Relaxed structures from a DFT study of WOCl3 adsorbed on W(110)

They can include metastable forms and reference structures, such as a clean host or a free molecule. Learned potentials proposed many of the starting structures, and made any amorphous part.

A slab (Cl3OW65), relaxed in rev-vdW-DF2 with the first 32 atoms held:
69
Lattice="10.9878 0 0 -3.6626 10.3594 0 0 0 25" pbc="T T F"
W 0 0 6
W 2.747 0 6
W 5.494 0 6
W 8.241 0 6
W -0.916 2.59 6
W 1.831 2.59 6
W 4.578 2.59 6
W 7.325 2.59 6
W -1.831 5.18 6
W 0.916 5.18 6
W 3.663 5.18 6
W 6.41 5.18 6
W -2.747 7.769 6
W 0 7.769 6
W 2.747 7.769 6
W 5.494 7.769 6
W 0.916 1.295 8.243
W 3.663 1.295 8.243
W 6.41 1.295 8.243
W 9.156 1.295 8.243
W 0 3.885 8.243
W 2.747 3.885 8.243
W 5.494 3.885 8.243
W 8.241 3.885 8.243
W -0.916 6.475 8.243
W 1.831 6.475 8.243
W 4.578 6.475 8.243
W 7.325 6.475 8.243
W -1.831 9.064 8.243
W 0.916 9.064 8.243
W 3.663 9.064 8.243
W 6.41 9.064 8.243
W 5.472 7.732 10.442
W 0.012 0.003 10.487
W 2.74 0.021 10.49
W 5.493 0.002 10.485
W -0.901 2.576 10.51
W 1.843 2.614 10.462
W 4.595 2.589 10.485
W 7.347 2.579 10.498
W 0.903 5.191 10.485
W 3.656 5.178 10.498
W 6.42 5.168 10.494
W 9.149 5.181 10.501
W -0.023 7.785 10.495
W 2.733 7.777 10.479
W 8.232 7.766 10.5
W 4.59 10.357 10.491
W 3.702 1.31 12.631
W -0.012 3.928 12.648
W 2.757 3.904 12.613
W 4.547 6.465 12.617
W 6.341 9.018 12.599
W 3.611 9.06 12.63
W 6.418 1.285 12.652
W 0.953 1.369 12.717
W 5.51 3.874 12.651
W 8.243 3.876 12.661
W 7.35 6.446 12.701
W -0.918 6.486 12.662
W 1.815 6.493 12.656
W 0.918 9.072 12.658
W 9.161 1.252 12.803
W -1.787 9.073 12.827
W 7.383 10.135 14.718
Cl 6.417 7.685 14.838
O -2.029 9.133 14.81
Cl 1.215 1.827 15.207
Cl 9.017 0.986 15.375

A slab (Cl3OW65), relaxed in rev-vdW-DF2 with the first 32 atoms held:
69
Lattice="10.9878 0 0 -3.6626 10.3594 0 0 0 25" pbc="T T F"
W 0 0 6
W 2.747 0 6
W 5.494 0 6
W 8.241 0 6
W -0.916 2.59 6
W 1.831 2.59 6
W 4.578 2.59 6
W 7.325 2.59 6
W -1.831 5.18 6
W 0.916 5.18 6
W 3.663 5.18 6
W 6.41 5.18 6
W -2.747 7.769 6
W 0 7.769 6
W 2.747 7.769 6
W 5.494 7.769 6
W 0.916 1.295 8.243
W 3.663 1.295 8.243
W 6.41 1.295 8.243
W 9.156 1.295 8.243
W 0 3.885 8.243
W 2.747 3.885 8.243
W 5.494 3.885 8.243
W 8.241 3.885 8.243
W -0.916 6.475 8.243
W 1.831 6.475 8.243
W 4.578 6.475 8.243
W 7.325 6.475 8.243
W -1.831 9.064 8.243
W 0.916 9.064 8.243
W 3.663 9.064 8.243
W 6.41 9.064 8.243
W 0.003 0.004 10.496
W 2.723 0.015 10.501
W 5.489 0 10.486
W -0.894 2.573 10.501
W 1.842 2.606 10.467
W 4.586 2.59 10.486
W 7.341 2.58 10.493
W -1.829 5.176 10.486
W 0.913 5.188 10.486
W 3.661 5.177 10.494
W 6.416 5.174 10.487
W 5.477 7.745 10.453
W -0.014 7.781 10.493
W 2.739 7.773 10.487
W 8.227 7.771 10.486
W 4.584 10.347 10.486
W 3.686 1.32 12.637
W 6.405 1.29 12.639
W 0.015 3.916 12.637
W 2.764 3.91 12.636
W 8.245 3.882 12.641
W -0.919 6.469 12.639
W 4.582 6.48 12.639
W 7.316 6.457 12.643
W 0.911 9.068 12.641
W 3.648 9.05 12.643
W 9.149 1.27 12.749
W 5.506 3.883 12.658
W 1.826 6.485 12.658
W -1.853 9.049 12.748
W 6.386 9.031 12.682
W 0.955 1.352 12.792
O 0.914 1.292 14.758
W 7.158 10.123 14.91
Cl 8.963 1.304 15.23
Cl -1.76 8.884 15.23
Cl 6.224 8.804 16.552

A slab (Cl3OW65), relaxed in rev-vdW-DF2 with the first 32 atoms held:
69
Lattice="10.9878 0 0 -3.6626 10.3594 0 0 0 25" pbc="T T F"
W 0 0 6
W 2.747 0 6
W 5.494 0 6
W 8.241 0 6
W -0.916 2.59 6
W 1.831 2.59 6
W 4.578 2.59 6
W 7.325 2.59 6
W -1.831 5.18 6
W 0.916 5.18 6
W 3.663 5.18 6
W 6.41 5.18 6
W -2.747 7.769 6
W 0 7.769 6
W 2.747 7.769 6
W 5.494 7.769 6
W 0.916 1.295 8.243
W 3.663 1.295 8.243
W 6.41 1.295 8.243
W 9.156 1.295 8.243
W 0 3.885 8.243
W 2.747 3.885 8.243
W 5.494 3.885 8.243
W 8.241 3.885 8.243
W -0.916 6.475 8.243
W 1.831 6.475 8.243
W 4.578 6.475 8.243
W 7.325 6.475 8.243
W -1.831 9.064 8.243
W 0.916 9.064 8.243
W 3.663 9.064 8.243
W 6.41 9.064 8.243
W 2.738 0.014 10.495
W 5.494 0 10.491
W -0.902 2.578 10.501
W 1.849 2.618 10.451
W 4.596 2.586 10.485
W 7.348 2.574 10.497
W -1.831 5.179 10.491
W 0.903 5.194 10.482
W 3.661 5.181 10.496
W 6.42 5.165 10.485
W 5.472 7.743 10.451
W -0.028 7.79 10.5
W 2.729 7.777 10.482
W 8.224 7.774 10.495
W -3.655 10.354 10.495
W 4.593 10.351 10.501
W 3.71 1.303 12.634
W -0.008 3.936 12.638
W 2.763 3.909 12.603
W 7.333 6.427 12.634
W 4.561 6.452 12.604
W 3.611 9.055 12.638
W 6.424 1.286 12.653
W 0.958 1.381 12.675
W 5.513 3.872 12.652
W 8.254 3.874 12.653
W -0.924 6.484 12.661
W 1.812 6.489 12.654
W 6.342 8.996 12.675
W 0.904 9.07 12.662
W 9.187 1.274 12.806
W -1.831 9.063 12.864
O -2.035 9.204 14.848
W -3.558 10.284 14.758
Cl 1.447 1.889 15.159
Cl 6.013 8.374 15.163
Cl 9.133 1.321 15.346

A slab (Cl3OW65), relaxed in rev-vdW-DF2 with the first 32 atoms held:
69
Lattice="10.9878 0 0 -3.6626 10.3594 0 0 0 25" pbc="T T F"
W 0 0 6
W 2.747 0 6
W 5.494 0 6
W 8.241 0 6
W -0.916 2.59 6
W 1.831 2.59 6
W 4.578 2.59 6
W 7.325 2.59 6
W -1.831 5.18 6
W 0.916 5.18 6
W 3.663 5.18 6
W 6.41 5.18 6
W -2.747 7.769 6
W 0 7.769 6
W 2.747 7.769 6
W 5.494 7.769 6
W 0.916 1.295 8.243
W 3.663 1.295 8.243
W 6.41 1.295 8.243
W 9.156 1.295 8.243
W 0 3.885 8.243
W 2.747 3.885 8.243
W 5.494 3.885 8.243
W 8.241 3.885 8.243
W -0.916 6.475 8.243
W 1.831 6.475 8.243
W 4.578 6.475 8.243
W 7.325 6.475 8.243
W -1.831 9.064 8.243
W 0.916 9.064 8.243
W 3.663 9.064 8.243
W 6.41 9.064 8.243
W 2.736 0.015 10.495
W 5.495 0.001 10.486
W -0.898 2.584 10.495
W 1.85 2.616 10.466
W 4.592 2.585 10.482
W 7.344 2.576 10.488
W -1.83 5.181 10.486
W 0.907 5.191 10.482
W 3.661 5.178 10.497
W 6.417 5.168 10.485
W 5.477 7.746 10.466
W -0.019 7.783 10.488
W 2.733 7.773 10.485
W 8.215 7.788 10.506
W 4.605 10.341 10.506
W 7.324 10.357 10.489
W 3.711 1.306 12.637
W 6.424 1.287 12.641
W -0.005 3.934 12.637
W 2.765 3.911 12.61
W 8.249 3.879 12.641
W 4.558 6.446 12.625
W 7.317 6.425 12.637
W -0.928 6.485 12.641
W 3.619 9.04 12.637
W 0.907 9.07 12.642
W 0.956 1.352 12.712
W 5.514 3.873 12.654
W 1.813 6.489 12.654
W 9.181 1.294 12.751
W 6.346 8.975 12.805
W -1.84 9.087 12.751
O 6.238 8.821 14.804
W 7.314 10.343 14.816
Cl 1.416 1.999 15.195
Cl 9.103 1.39 15.282
Cl -1.724 9.043 15.281

A slab (Cl3OW65), relaxed in rev-vdW-DF2 with the first 32 atoms held:
69
Lattice="10.9878 0 0 -3.6626 10.3594 0 0 0 25" pbc="T T F"
W 0 0 6
W 2.747 0 6
W 5.494 0 6
W 8.241 0 6
W -0.916 2.59 6
W 1.831 2.59 6
W 4.578 2.59 6
W 7.325 2.59 6
W -1.831 5.18 6
W 0.916 5.18 6
W 3.663 5.18 6
W 6.41 5.18 6
W -2.747 7.769 6
W 0 7.769 6
W 2.747 7.769 6
W 5.494 7.769 6
W 0.916 1.295 8.243
W 3.663 1.295 8.243
W 6.41 1.295 8.243
W 9.156 1.295 8.243
W 0 3.885 8.243
W 2.747 3.885 8.243
W 5.494 3.885 8.243
W 8.241 3.885 8.243
W -0.916 6.475 8.243
W 1.831 6.475 8.243
W 4.578 6.475 8.243
W 7.325 6.475 8.243
W -1.831 9.064 8.243
W 0.916 9.064 8.243
W 3.663 9.064 8.243
W 6.41 9.064 8.243
W 0.022 0.007 10.502
W 2.745 0.025 10.471
W 8.24 0.003 10.487
W -0.89 2.577 10.515
W 1.83 2.602 10.475
W 4.583 2.599 10.491
W 7.332 2.59 10.49
W 0.915 5.178 10.481
W 3.663 5.18 10.496
W 6.413 5.178 10.498
W 9.141 5.185 10.501
W 0.008 7.767 10.474
W 2.734 7.777 10.489
W 5.487 7.752 10.472
W 8.211 7.758 10.483
W 1.837 10.357 10.48
W 3.666 1.324 12.605
W 6.39 1.306 12.647
W 2.727 3.881 12.649
W -0.89 6.429 12.614
W 4.566 6.462 12.625
W -1.77 9.043 12.611
W 6.391 9.055 12.631
W 9.085 1.326 12.674
W 0.013 3.868 12.664
W 5.497 3.892 12.658
W 8.229 3.895 12.662
W 1.821 6.457 12.655
W 0.93 9.044 12.695
W 3.614 9.065 12.651
W 7.33 6.496 12.817
W 0.917 1.321 12.935
W -3.102 9.341 14.73
O 0.839 0.871 14.826
Cl 5.42 9.912 14.836
Cl -0.634 9.072 14.987
Cl 7.451 6.987 15.382
